Relaxed point defects in Na2BiSbO6 (R3)

Each is one defect in a periodic cell, named by the atoms that it adds and removes. Nearby atoms may have rearranged, and its site needn't be the most stable one. Unless it was free, the lattice is the bulk crystal's, which may come from another functional.

O in place of one Na atom (Bi6Na11O37Sb6, charge -1, atomic moments summing to 1.7 μB), loosely relaxed in r2SCAN:
60
Lattice="-2.7273 -7.8729 5.2909 -8.1818 1.5746 5.2909 -8.1818 -1.5746 -5.2909" pbc="T T T"
O -10.023 -1.315 -3.796
Bi -8.217 -1.548 -2.701
O -8.891 -3.195 -1.553
O -9.179 -6.019 -1.509
O -11.957 -1.358 -1.494
O -6.515 -1.3 -1.478
Na -10.9 -3.222 -0.479
Na -5.531 -3.062 -0.434
Na -10.954 -6.315 0.406
Na -13.654 -1.566 0.419
Na -2.705 -1.568 0.363
O -8.973 -2.028 0.798
O -15.46 -4.429 1.439
O -10.153 -1.847 1.389
O -12.893 0.329 1.444
O -9.866 -7.932 1.547
O -13.01 -6.442 1.451
O -7.519 -6.431 1.466
O -4.499 -4.478 1.503
O -6.932 -3.352 1.492
O -12.464 -3.308 1.524
O -15.674 -1.666 1.502
O -4.714 -1.748 1.531
O -7.28 0.283 1.546
O -10.054 -4.557 1.582
Bi -10.933 0.148 2.435
Bi -13.672 -4.749 2.489
Bi -8.147 -4.72 2.484
Bi -2.676 -4.729 2.496
Bi -5.472 -0.04 2.504
Sb -13.683 -7.888 2.721
Sb -8.244 -7.844 2.743
Sb -16.353 -3.121 2.7
Sb -5.411 -3.186 2.777
Sb -10.941 -3.292 2.854
O -11.501 -1.658 3.721
O -6.589 -8.067 3.812
O -12.044 -8.047 3.779
O -14.351 -6.317 3.757
O -8.821 -6.265 3.799
O -6.465 -4.508 3.823
O -14.68 -3.364 3.763
O -9.206 -3.379 3.799
O -3.749 -3.415 3.823
O -6.073 -1.628 3.819
O -9.211 0.329 3.849
O -3.271 -6.262 3.859
O -11.994 -4.597 3.854
Na -16.406 -6.284 4.846
Na -5.417 -6.338 4.814
Na -8.191 -1.516 4.803
Na -10.882 -6.484 4.935
Na -13.641 -4.684 5.68
Na -8.138 -4.735 5.662
O -9.753 -1.7 6.736
O -7.062 -6.457 6.763
O -12.391 -6.203 6.818
O -10.077 -4.851 6.857
Sb -10.857 -6.27 8.101
O -9.195 -6.566 9.151

O in place of one Na atom (Bi6Na11O37Sb6, charge -3), loosely relaxed in r2SCAN:
60
Lattice="-2.7273 -7.8729 5.2909 -8.1818 1.5746 5.2909 -8.1818 -1.5746 -5.2909" pbc="T T T"
O -10.027 -1.306 -3.794
Bi -8.211 -1.481 -2.683
O -9.134 -5.939 -1.462
O -8.88 -3.134 -1.547
O -11.982 -1.373 -1.512
O -6.496 -1.21 -1.493
Na -5.489 -2.993 -0.541
Na -10.837 -3.187 -0.393
Na -2.693 -1.568 0.248
Na -11.046 -6.312 0.413
Na -13.655 -1.515 0.412
O -6.625 -3.658 1.293
O -13.08 -6.451 1.428
O -7.614 -6.328 1.397
O -15.488 -4.392 1.432
O -8.672 -2.608 1.372
O -4.323 -4.5 1.505
O -10.066 -2.151 1.512
O -4.66 -1.745 1.503
O -15.659 -1.599 1.5
O -7.292 0.304 1.494
O -9.927 -7.863 1.556
O -12.515 -3.267 1.571
O -10.282 -4.766 1.803
Bi -10.91 0.057 2.259
Bi -8.239 -4.554 2.381
Bi -13.704 -4.74 2.493
Bi -2.581 -4.731 2.539
Bi -5.5 -0.068 2.462
Sb -13.72 -7.895 2.706
Sb -8.214 -7.76 2.688
Sb -5.356 -3.229 2.712
Sb -16.339 -3.046 2.69
Sb -10.988 -3.277 2.957
O -6.531 -8.073 3.68
O -14.435 -6.333 3.717
O -14.695 -3.316 3.748
O -6.113 -1.676 3.724
O -12.092 -8.004 3.798
O -8.741 -6.213 3.785
O -6.503 -4.448 3.777
O -3.732 -3.396 3.838
O -11.567 -1.647 3.808
O -9.212 0.32 3.816
O -3.228 -6.256 3.899
O -12.121 -4.564 3.936
O -9.308 -3.464 3.978
Na -5.473 -6.34 4.733
Na -8.223 -1.557 4.735
Na -16.474 -6.276 4.832
Na -10.868 -6.381 4.891
Na -8.111 -4.744 5.602
Na -13.696 -4.546 5.755
O -15.703 -7.458 6.657
O -7.079 -6.49 6.727
O -12.36 -6.1 6.812
O -9.733 -1.648 6.758
O -9.944 -4.852 6.949
Sb -10.884 -6.275 8.089
O -9.208 -6.616 9.135

O in place of one Na atom (Bi6Na11O37Sb6, charge +2, atomic moments summing to 0.9 μB), loosely relaxed in r2SCAN:
60
Lattice="-2.7273 -7.8729 5.2909 -8.1818 1.5746 5.2909 -8.1818 -1.5746 -5.2909" pbc="T T T"
O -10.013 -1.288 -3.768
Bi -8.174 -1.562 -2.71
O -9.195 -6.081 -1.56
O -8.829 -3.186 -1.515
O -6.414 -1.352 -1.541
O -11.902 -1.258 -1.435
Na -5.473 -3.111 -0.487
Na -10.775 -3.063 -0.401
Na -10.949 -6.28 0.423
Na -2.642 -1.535 0.358
Na -13.641 -1.58 0.478
O -7.244 -0.704 1.135
O -13.022 -6.411 1.434
O -15.468 -4.416 1.447
O -7.07 -3.002 1.421
O -12.745 0.347 1.392
O -9.788 -7.968 1.494
O -7.515 -6.354 1.485
O -10.065 -4.448 1.508
O -12.522 -3.273 1.487
O -15.706 -1.672 1.464
O -10.342 -1.73 1.469
O -4.613 -4.466 1.556
O -4.609 -1.78 1.552
O -7.834 -1.746 1.615
Bi -10.976 -0.031 2.448
Bi -13.665 -4.699 2.49
Bi -2.684 -4.682 2.47
Bi -5.246 -0.062 2.53
Bi -8.301 -4.756 2.553
Sb -8.194 -7.865 2.709
Sb -13.575 -7.82 2.749
Sb -16.349 -3.117 2.713
Sb -10.977 -3.127 2.77
Sb -5.327 -3.14 2.857
O -6.483 -8.064 3.714
O -6.548 -4.401 3.713
O -11.936 -8.028 3.787
O -14.282 -6.29 3.779
O -8.806 -6.328 3.848
O -11.974 -4.47 3.812
O -14.706 -3.374 3.794
O -9.256 -3.347 3.795
O -11.571 -1.559 3.822
O -6.04 -1.566 3.805
O -9.262 0.238 3.783
O -3.424 -6.205 3.858
O -3.695 -3.379 3.864
Na -16.38 -6.305 4.784
Na -10.962 -6.291 4.801
Na -8.173 -1.541 4.825
Na -5.544 -6.264 4.854
Na -13.641 -4.744 5.667
Na -8.223 -4.67 5.76
O -12.441 -6.496 6.736
O -9.764 -1.702 6.716
O -7.058 -6.422 6.766
O -10.287 -4.934 6.811
Sb -11.106 -6.179 8.144
O -9.343 -6.68 8.801

O in place of one Na atom (Bi6Na11O37Sb6, charge -2, atomic moments summing to 0.8 μB), loosely relaxed in r2SCAN:
60
Lattice="-2.7273 -7.8729 5.2909 -8.1818 1.5746 5.2909 -8.1818 -1.5746 -5.2909" pbc="T T T"
O -10.025 -1.328 -3.771
Bi -8.211 -1.512 -2.668
O -9.159 -5.969 -1.473
O -8.861 -3.165 -1.52
O -11.98 -1.375 -1.509
O -6.497 -1.255 -1.476
Na -10.881 -3.211 -0.496
Na -5.486 -3.037 -0.49
Na -2.698 -1.578 0.283
Na -10.997 -6.308 0.405
Na -13.666 -1.525 0.407
O -8.823 -2.272 1.312
O -10.163 -2.06 1.349
O -13.034 -6.46 1.445
O -7.578 -6.37 1.421
O -15.48 -4.412 1.438
O -6.79 -3.517 1.37
O -12.958 0.396 1.388
O -4.413 -4.493 1.503
O -12.508 -3.292 1.544
O -4.69 -1.753 1.507
O -15.661 -1.632 1.519
O -7.281 0.311 1.502
O -9.924 -7.876 1.579
O -10.152 -4.634 1.663
Bi -10.912 0.111 2.31
Bi -8.189 -4.649 2.447
Bi -13.695 -4.76 2.486
Bi -2.619 -4.73 2.514
Bi -5.492 -0.053 2.472
Sb -13.703 -7.9 2.719
Sb -8.228 -7.804 2.708
Sb -5.385 -3.21 2.737
Sb -16.343 -3.083 2.706
Sb -10.988 -3.274 2.91
O -6.541 -8.059 3.711
O -14.411 -6.334 3.733
O -12.081 -8.036 3.816
O -8.774 -6.242 3.798
O -6.479 -4.479 3.801
O -14.682 -3.355 3.76
O -3.746 -3.408 3.821
O -11.542 -1.681 3.807
O -6.111 -1.654 3.75
O -9.189 0.334 3.833
O -3.231 -6.243 3.89
O -12.054 -4.613 3.871
O -9.253 -3.424 3.867
Na -5.43 -6.355 4.774
Na -16.461 -6.274 4.832
Na -8.209 -1.536 4.771
Na -10.867 -6.433 4.918
Na -8.113 -4.745 5.626
Na -13.675 -4.614 5.702
O -7.06 -6.483 6.736
O -12.36 -6.1 6.825
O -9.741 -1.658 6.76
O -9.979 -4.84 6.912
Sb -10.866 -6.263 8.099
O -9.186 -6.584 9.133

O in place of one Bi atom (Bi5Na12O37Sb6, charge +1), loosely relaxed in r2SCAN:
60
Lattice="-2.7273 -7.8729 5.2909 -8.1818 1.5746 5.2909 -8.1818 -1.5746 -5.2909" pbc="T T T"
O -9.788 -1.769 -3.543
O -8.654 -2.132 -2.876
O -9.007 -3.128 -1.672
O -9.287 -6.032 -1.489
O -11.992 -1.287 -1.369
O -6.491 -1.429 -1.339
Na -5.496 -3.223 -0.448
Na -11.055 -3.142 -0.41
Na -8.207 -1.478 0.164
Na -2.762 -1.675 0.347
Na -10.903 -6.278 0.418
Na -13.707 -1.467 0.47
O -7.811 -6.32 1.194
O -8.988 -7.189 1.423
O -15.462 -4.34 1.357
O -12.921 -6.482 1.532
O -4.649 -4.527 1.508
O -10.103 -4.437 1.538
O -7.093 -3.264 1.499
O -12.55 -3.205 1.491
O -4.733 -1.765 1.525
O -10.22 -1.733 1.503
O -7.195 0.289 1.477
O -16.017 -1.514 1.563
O -12.743 0.312 1.603
Bi -13.653 -4.708 2.438
Bi -2.811 -4.77 2.492
Bi -8.26 -4.669 2.542
Bi -10.854 0.008 2.476
Bi -5.392 -0.03 2.523
Sb -16.442 -3.232 2.692
Sb -5.498 -3.162 2.752
Sb -10.972 -3.109 2.779
Sb -13.575 -7.832 2.955
Sb -8.18 -8.066 3.088
O -14.407 -6.206 3.737
O -14.779 -3.34 3.708
O -6.37 -8.05 3.834
O -3.32 -6.351 3.831
O -6.545 -4.469 3.812
O -12.043 -4.426 3.812
O -3.831 -3.44 3.812
O -6.086 -1.592 3.812
O -11.555 -1.536 3.812
O -9.173 0.208 3.774
O -8.647 -6.308 3.878
O -9.329 -3.418 3.864
O -12.035 -7.982 3.958
Na -16.391 -6.322 4.716
Na -8.221 -1.638 4.716
Na -10.871 -6.266 4.807
Na -5.421 -6.208 4.82
Na -13.651 -4.796 5.639
Na -8.108 -4.796 5.752
O -9.818 -1.776 6.741
O -6.776 -6.591 6.796
O -12.452 -6.392 6.792
O -10.18 -4.869 6.809
Sb -10.856 -6.326 8.044
O -9.203 -6.558 9.106

O in place of one Bi atom (Bi5Na12O37Sb6, charge +3), loosely relaxed in r2SCAN:
60
Lattice="-2.7273 -7.8729 5.2909 -8.1818 1.5746 5.2909 -8.1818 -1.5746 -5.2909" pbc="T T T"
O -9.9 -1.757 -3.49
O -8.662 -2.223 -2.85
O -6.903 -0.821 -1.995
O -8.955 -3.142 -1.69
O -9.237 -6.086 -1.473
O -11.856 -1.26 -1.405
Na -11.049 -3.172 -0.465
Na -5.398 -3.323 -0.434
Na -10.894 -6.221 0.333
Na -2.7 -1.721 0.351
Na -8.179 -1.491 0.379
Na -13.642 -1.469 0.455
O -7.695 -6.427 1.43
O -15.393 -4.399 1.367
O -12.51 -3.269 1.436
O -7.017 -3.22 1.427
O -10.252 -1.708 1.418
O -12.814 -6.543 1.523
O -4.579 -4.501 1.463
O -10.028 -4.441 1.467
O -4.724 -1.727 1.452
O -7.173 0.277 1.476
O -16.09 -1.505 1.555
O -12.804 0.353 1.649
Bi -13.591 -4.74 2.444
Bi -2.768 -4.808 2.477
Bi -8.191 -4.599 2.47
Bi -10.837 -0.005 2.484
Bi -5.359 -0.015 2.503
Sb -16.409 -3.31 2.686
Sb -10.934 -3.117 2.708
Sb -5.418 -3.138 2.708
Sb -13.541 -7.89 2.8
O -10.692 -7.729 2.947
Sb -7.936 -7.683 2.912
O -6.489 -4.431 3.745
O -14.741 -3.353 3.696
O -11.571 -1.549 3.744
O -3.294 -6.369 3.833
O -14.234 -6.3 3.752
O -11.983 -4.418 3.784
O -3.765 -3.444 3.772
O -9.286 -3.35 3.775
O -5.979 -1.576 3.803
O -9.147 0.178 3.768
O -6.353 -8.085 3.912
O -11.776 -7.911 3.902
O -8.618 -6.166 3.909
Na -8.135 -1.653 4.692
Na -16.277 -6.304 4.755
Na -5.376 -6.174 4.789
Na -10.758 -6.053 4.875
Na -13.653 -4.77 5.68
Na -8.075 -4.766 5.734
O -6.787 -6.577 6.732
O -9.758 -1.833 6.73
O -12.448 -6.414 6.79
O -10.15 -4.905 6.808
Sb -10.83 -6.344 8.057
O -9.145 -6.555 9.103

O in place of one Bi atom (Bi5Na12O37Sb6, charge -1, atomic moments summing to 1.7 μB), loosely relaxed in r2SCAN:
60
Lattice="-2.7273 -7.8729 5.2909 -8.1818 1.5746 5.2909 -8.1818 -1.5746 -5.2909" pbc="T T T"
O -9.777 -1.559 -3.768
O -8.547 -1.892 -3.207
Sb -8.305 -4.654 -2.438
O -9.235 -6.141 -1.499
O -11.964 -1.318 -1.438
O -6.321 -1.306 -1.397
O -8.92 -3.303 -1.279
Na -5.479 -3.16 -0.445
Na -10.974 -3.146 -0.414
Na -8.189 -1.543 0.005
Na -2.752 -1.642 0.335
Na -10.925 -6.36 0.479
Na -13.805 -1.478 0.489
O -15.512 -4.208 1.439
O -16.135 -1.471 1.446
O -9.641 -7.884 1.538
O -12.976 -6.431 1.509
O -7.471 -6.427 1.524
O -10.072 -4.504 1.546
O -4.608 -4.503 1.535
O -7.056 -3.252 1.53
O -12.531 -3.22 1.491
O -10.194 -1.759 1.499
O -4.722 -1.76 1.533
O -12.694 0.281 1.478
O -7.207 0.267 1.465
Bi -10.871 -0.011 2.449
Bi -2.764 -4.763 2.528
Bi -13.703 -4.67 2.47
Bi -8.205 -4.723 2.514
Bi -5.398 -0.018 2.505
Sb -8.154 -7.89 2.824
Sb -10.934 -3.15 2.765
Sb -5.475 -3.155 2.786
Sb -13.569 -7.824 2.9
O -14.447 -6.222 3.718
O -6.39 -8.082 3.766
O -3.354 -6.366 3.811
O -12.023 -4.45 3.802
O -9.282 -3.412 3.836
O -3.819 -3.438 3.849
O -14.725 -3.316 3.765
O -11.535 -1.571 3.799
O -6.085 -1.57 3.82
O -9.175 0.196 3.753
O -8.721 -6.275 3.872
O -6.53 -4.439 3.858
O -12.081 -7.939 3.981
Na -10.861 -6.277 4.788
Na -5.454 -6.254 4.807
Na -8.241 -1.617 4.785
Na -16.399 -6.309 4.892
Na -13.641 -4.76 5.676
Na -8.12 -4.721 5.753
O -6.821 -6.556 6.765
O -12.443 -6.412 6.768
O -10.196 -4.873 6.791
O -9.856 -1.706 6.829
Sb -10.869 -6.332 8.022
O -9.202 -6.536 9.082

O in place of one Bi atom (Bi5Na12O37Sb6, charge -3), loosely relaxed in r2SCAN:
60
Lattice="-2.7273 -7.8729 5.2909 -8.1818 1.5746 5.2909 -8.1818 -1.5746 -5.2909" pbc="T T T"
O -8.191 -1.254 -3.555
O -9.257 -6.122 -1.53
O -11.889 -1.358 -1.491
O -9.003 -3.338 -1.305
O -6.289 -1.313 -1.231
Na -10.984 -3.18 -0.419
Na -5.462 -3.187 -0.449
Na -8.208 -1.615 -0.12
Na -10.969 -6.254 0.384
Na -13.76 -1.532 0.473
Na -2.537 -1.428 0.48
O -12.297 -8.819 1.382
O -15.664 -1.973 1.409
O -9.968 -7.944 1.53
O -7.708 -6.51 1.501
O -4.62 -4.557 1.533
O -7.06 -3.302 1.503
O -12.558 -3.234 1.525
O -4.667 -1.796 1.539
O -10.271 -1.715 1.511
O -7.207 0.236 1.492
O -12.807 0.287 1.507
O -12.95 -6.336 1.552
O -15.606 -4.612 1.594
O -10.114 -4.477 1.555
Bi -2.715 -4.762 2.482
Bi -13.773 -4.682 2.53
Bi -8.253 -4.738 2.506
Bi -10.943 0.03 2.489
Bi -5.353 -0.028 2.488
Sb -5.475 -3.194 2.759
Sb -10.985 -3.125 2.78
Sb -16.44 -2.996 2.793
Sb -8.317 -7.955 2.871
Sb -13.452 -7.826 2.887
O -6.444 -7.983 3.72
O -3.337 -6.367 3.782
O -14.388 -6.307 3.797
O -6.553 -4.489 3.821
O -3.85 -3.487 3.843
O -9.289 -3.374 3.807
O -6.073 -1.606 3.784
O -11.557 -1.538 3.831
O -9.202 0.201 3.781
O -8.829 -6.272 3.869
O -12.033 -4.412 3.852
O -14.757 -3.407 3.885
O -12.057 -7.901 4.1
Na -16.428 -6.293 4.844
Na -5.391 -6.218 4.82
Na -10.919 -6.219 4.855
Na -8.163 -1.645 4.908
Na -8.115 -4.858 5.745
Na -13.748 -4.794 5.706
O -6.78 -6.576 6.744
O -12.474 -6.412 6.798
O -10.205 -4.926 6.764
O -9.867 -1.712 6.756
Sb -10.87 -6.354 8.036
O -9.18 -6.549 9.072

O in place of one Bi atom (Bi5Na12O37Sb6, charge +2, atomic moments summing to 0.8 μB), loosely relaxed in r2SCAN:
60
Lattice="-2.7273 -7.8729 5.2909 -8.1818 1.5746 5.2909 -8.1818 -1.5746 -5.2909" pbc="T T T"
O -9.795 -1.704 -3.473
O -8.629 -2.146 -2.822
O -8.988 -3.132 -1.651
O -9.279 -6.058 -1.488
O -11.943 -1.292 -1.418
O -6.643 -1.317 -1.359
Na -5.54 -3.172 -0.461
Na -11.062 -3.164 -0.42
Na -8.186 -1.518 0.315
Na -10.88 -6.257 0.379
Na -2.738 -1.675 0.366
Na -13.688 -1.48 0.455
O -7.795 -6.33 1.206
O -9.001 -7.182 1.398
O -15.438 -4.378 1.38
O -4.633 -4.512 1.487
O -10.091 -4.415 1.512
O -7.078 -3.256 1.492
O -12.547 -3.231 1.479
O -4.737 -1.758 1.505
O -10.251 -1.709 1.487
O -7.221 0.282 1.47
O -12.856 -6.543 1.56
O -16.056 -1.474 1.592
O -12.783 0.3 1.628
Bi -2.803 -4.779 2.479
Bi -13.624 -4.72 2.454
Bi -8.256 -4.659 2.526
Bi -10.885 0.013 2.501
Bi -5.429 -0.049 2.502
Sb -16.437 -3.26 2.705
Sb -5.483 -3.166 2.743
Sb -13.616 -7.869 2.85
Sb -10.965 -3.104 2.767
Sb -8.215 -8.042 3.071
O -14.769 -3.358 3.713
O -3.333 -6.357 3.818
O -14.316 -6.272 3.767
O -6.542 -4.459 3.801
O -12.021 -4.441 3.806
O -9.327 -3.404 3.85
O -3.817 -3.446 3.799
O -6.056 -1.594 3.819
O -11.58 -1.547 3.81
O -9.189 0.211 3.786
O -6.42 -8.069 3.859
O -8.662 -6.287 3.86
O -12.039 -7.959 4.068
Na -16.361 -6.336 4.708
Na -8.201 -1.644 4.706
Na -10.796 -6.169 4.843
Na -5.439 -6.206 4.777
Na -13.645 -4.774 5.653
Na -8.121 -4.78 5.729
O -6.823 -6.597 6.747
O -9.79 -1.783 6.741
O -12.467 -6.426 6.769
O -10.184 -4.884 6.803
Sb -10.874 -6.334 8.043
O -9.195 -6.567 9.092

O in place of one Bi atom (Bi5Na12O37Sb6, charge +4, atomic moments summing to 0.9 μB), loosely relaxed in r2SCAN:
60
Lattice="-2.7273 -7.8729 5.2909 -8.1818 1.5746 5.2909 -8.1818 -1.5746 -5.2909" pbc="T T T"
O -9.894 -1.727 -3.483
O -8.667 -2.223 -2.832
O -6.906 -0.787 -1.844
O -8.976 -3.125 -1.686
O -9.238 -6.071 -1.465
O -11.856 -1.262 -1.438
Na -11.06 -3.18 -0.476
Na -5.378 -3.33 -0.428
Na -10.868 -6.219 0.309
Na -2.681 -1.716 0.363
Na -13.652 -1.491 0.434
Na -8.186 -1.549 0.456
O -7.641 -6.383 1.387
O -15.401 -4.408 1.365
O -10.035 -4.434 1.448
O -12.511 -3.271 1.427
O -6.997 -3.21 1.418
O -10.262 -1.714 1.407
O -7.205 0.275 1.449
O -12.778 -6.572 1.549
O -4.57 -4.511 1.471
O -4.712 -1.74 1.459
O -16.089 -1.476 1.579
O -12.842 0.351 1.669
Bi -13.602 -4.723 2.439
Bi -8.199 -4.564 2.431
Bi -2.76 -4.801 2.487
Bi -10.815 -0.018 2.485
Bi -5.406 -0.042 2.477
Sb -13.642 -7.876 2.739
Sb -16.409 -3.309 2.69
Sb -5.412 -3.159 2.717
Sb -10.944 -3.117 2.704
Sb -7.832 -7.625 2.861
O -10.664 -7.8 3.093
O -14.231 -6.296 3.747
O -6.52 -4.457 3.728
O -14.739 -3.337 3.69
O -11.565 -1.542 3.742
O -3.273 -6.372 3.84
O -8.696 -6.197 3.822
O -11.991 -4.423 3.776
O -3.776 -3.465 3.794
O -9.294 -3.36 3.768
O -5.984 -1.593 3.798
O -9.139 0.171 3.763
O -6.308 -8.051 3.907
O -11.726 -8.011 3.936
Na -16.288 -6.306 4.728
Na -8.139 -1.66 4.7
Na -5.336 -6.137 4.783
Na -10.773 -5.97 4.939
Na -13.641 -4.753 5.662
Na -8.097 -4.753 5.687
O -6.856 -6.571 6.687
O -9.751 -1.824 6.736
O -12.454 -6.414 6.782
O -10.133 -4.898 6.828
Sb -10.824 -6.343 8.062
O -9.137 -6.578 9.091

O in place of one Bi atom (Bi5Na12O37Sb6, charge -2, atomic moments summing to 0.9 μB), loosely relaxed in r2SCAN:
60
Lattice="-2.7273 -7.8729 5.2909 -8.1818 1.5746 5.2909 -8.1818 -1.5746 -5.2909" pbc="T T T"
O -9.795 -1.444 -3.781
O -8.44 -1.717 -3.31
Sb -8.325 -4.589 -2.402
O -9.201 -6.189 -1.558
O -11.939 -1.318 -1.458
O -6.305 -1.353 -1.34
O -8.972 -3.372 -1.168
Na -11.005 -3.151 -0.395
Na -5.458 -3.156 -0.421
Na -8.189 -1.56 -0.101
Na -2.729 -1.581 0.36
Na -10.928 -6.353 0.455
Na -13.848 -1.486 0.509
O -9.627 -7.864 1.441
O -15.514 -4.144 1.444
O -7.461 -6.459 1.549
O -12.988 -6.401 1.486
O -4.604 -4.518 1.544
O -12.536 -3.214 1.512
O -10.203 -1.759 1.514
O -16.144 -1.406 1.459
O -12.709 0.247 1.465
O -7.197 0.254 1.472
O -10.09 -4.522 1.579
O -7.054 -3.272 1.551
O -4.701 -1.781 1.564
Bi -8.204 -4.76 2.517
Bi -2.739 -4.764 2.511
Bi -13.728 -4.662 2.484
Bi -10.893 -0.005 2.458
Bi -5.381 -0.022 2.505
Sb -8.237 -7.967 2.83
Sb -13.525 -7.852 2.848
Sb -10.935 -3.151 2.783
Sb -5.477 -3.175 2.803
O -6.406 -8.075 3.738
O -14.445 -6.255 3.687
O -3.355 -6.372 3.786
O -12.036 -4.441 3.82
O -9.275 -3.423 3.843
O -14.73 -3.316 3.794
O -11.515 -1.574 3.829
O -6.073 -1.579 3.833
O -9.174 0.196 3.754
O -8.75 -6.299 3.866
O -6.531 -4.455 3.878
O -3.819 -3.467 3.86
O -12.073 -7.892 3.988
Na -10.86 -6.258 4.8
Na -5.449 -6.28 4.789
Na -8.252 -1.613 4.793
Na -16.384 -6.314 4.889
Na -13.649 -4.77 5.69
Na -8.105 -4.714 5.749
O -6.829 -6.559 6.743
O -12.44 -6.429 6.762
O -10.195 -4.888 6.768
O -9.863 -1.68 6.823
Sb -10.868 -6.342 8.015
O -9.202 -6.547 9.081

O in place of one Sb atom (Bi6Na12O37Sb5, charge +1, atomic moments summing to 1.6 μB), loosely relaxed in r2SCAN:
60
Lattice="-2.7273 -7.8729 5.2909 -8.1818 1.5746 5.2909 -8.1818 -1.5746 -5.2909" pbc="T T T"
O -9.999 -1.352 -3.796
Bi -8.147 -1.684 -2.867
O -8.177 -4.741 -1.885
O -11.935 -1.352 -1.479
O -6.493 -1.419 -1.535
O -9.222 -0.444 -1.451
O -9.08 -5.799 -1.387
O -8.639 -3.458 -1.355
Na -10.924 -3.159 -0.401
Na -5.46 -3.155 -0.432
Na -13.583 -1.568 0.371
Na -2.805 -1.486 0.362
Na -10.916 -6.307 0.454
Na -8.134 -1.514 0.479
O -15.33 -4.532 1.182
O -15.723 -1.672 1.211
O -9.769 -8.04 1.481
O -12.891 -6.472 1.544
O -7.544 -6.433 1.494
O -10.09 -4.458 1.546
O -4.563 -4.458 1.496
O -7.067 -3.282 1.511
O -12.538 -3.239 1.524
O -10.22 -1.713 1.534
O -4.811 -1.727 1.469
O -12.707 0.287 1.483
O -7.266 0.331 1.494
Bi -13.691 -4.742 2.445
Bi -2.68 -4.635 2.419
Bi -8.224 -4.724 2.52
Bi -10.881 0.04 2.511
Bi -5.445 0 2.498
Sb -8.198 -7.887 2.748
Sb -13.603 -7.919 2.767
Sb -5.468 -3.156 2.754
Sb -10.963 -3.122 2.797
O -6.526 -8.082 3.801
O -14.257 -6.319 3.795
O -8.865 -6.339 3.799
O -3.173 -6.175 3.837
O -6.501 -4.482 3.816
O -9.305 -3.43 3.85
O -3.735 -3.339 3.759
O -6.076 -1.583 3.799
O -11.546 -1.536 3.83
O -9.212 0.344 3.825
O -12.141 -4.359 3.872
O -15.016 -3.431 3.917
Na -10.979 -6.295 4.809
Na -5.391 -6.279 4.815
Na -8.193 -1.582 4.839
Na -16.323 -6.312 4.859
Na -8.205 -4.836 5.662
Na -13.652 -4.746 5.774
O -9.848 -1.72 6.476
O -12.457 -6.361 6.806
O -6.987 -6.447 6.784
O -10.177 -4.814 6.783
Sb -10.864 -6.232 8.06
O -9.193 -6.505 9.093

O in place of one Sb atom (Bi6Na12O37Sb5, charge +3, atomic moments summing to 1.7 μB), loosely relaxed in r2SCAN:
60
Lattice="-2.7273 -7.8729 5.2909 -8.1818 1.5746 5.2909 -8.1818 -1.5746 -5.2909" pbc="T T T"
O -9.969 -1.211 -3.852
Bi -8.217 -1.295 -2.738
O -6.482 -1.349 -1.564
O -11.923 -1.29 -1.536
O -9.047 -2.751 -1.429
O -8.89 -6.047 -1.327
O -8.14 -4.908 -1.299
Na -11.055 -3.131 -0.39
Na -5.408 -3.107 -0.44
Na -13.469 -1.496 0.291
Na -10.987 -6.261 0.432
Na -2.718 -1.485 0.379
Na -8.209 -1.53 0.493
O -15.544 -4.25 1.199
O -9.709 -7.947 1.435
O -13.072 -6.345 1.425
O -4.733 -1.752 1.447
O -7.488 -6.42 1.456
O -4.477 -4.472 1.456
O -10.104 -4.441 1.501
O -7.031 -3.263 1.467
O -10.26 -1.725 1.518
O -12.688 0.287 1.506
O -7.276 0.27 1.508
O -12.621 -3.163 1.565
O -16.355 -3.138 1.576
Bi -5.429 -0.041 2.449
Bi -13.716 -4.675 2.493
Bi -8.212 -4.711 2.453
Bi -2.659 -4.727 2.461
Bi -10.856 0.017 2.535
Sb -13.716 -7.8 2.697
Sb -8.098 -7.836 2.743
Sb -5.416 -3.181 2.707
Sb -10.953 -3.135 2.798
O -14.394 -6.249 3.728
O -3.666 -3.381 3.742
O -6.475 -8.094 3.823
O -12.025 -7.889 3.759
O -8.821 -6.316 3.761
O -3.172 -6.239 3.85
O -6.482 -4.475 3.751
O -12.107 -4.396 3.843
O -9.288 -3.46 3.818
O -5.957 -1.618 3.797
O -11.499 -1.555 3.856
O -9.186 0.292 3.867
O -14.964 -3.533 4.077
Na -8.126 -1.635 4.395
Na -5.396 -6.255 4.747
Na -16.313 -6.43 4.901
Na -10.895 -6.192 4.869
Na -8.17 -4.796 5.584
Na -13.596 -4.776 5.784
O -9.484 -1.807 6.502
O -7.037 -6.454 6.702
O -12.43 -6.384 6.85
O -10.105 -4.868 6.817
Sb -10.844 -6.295 8.096
O -9.183 -6.606 9.122
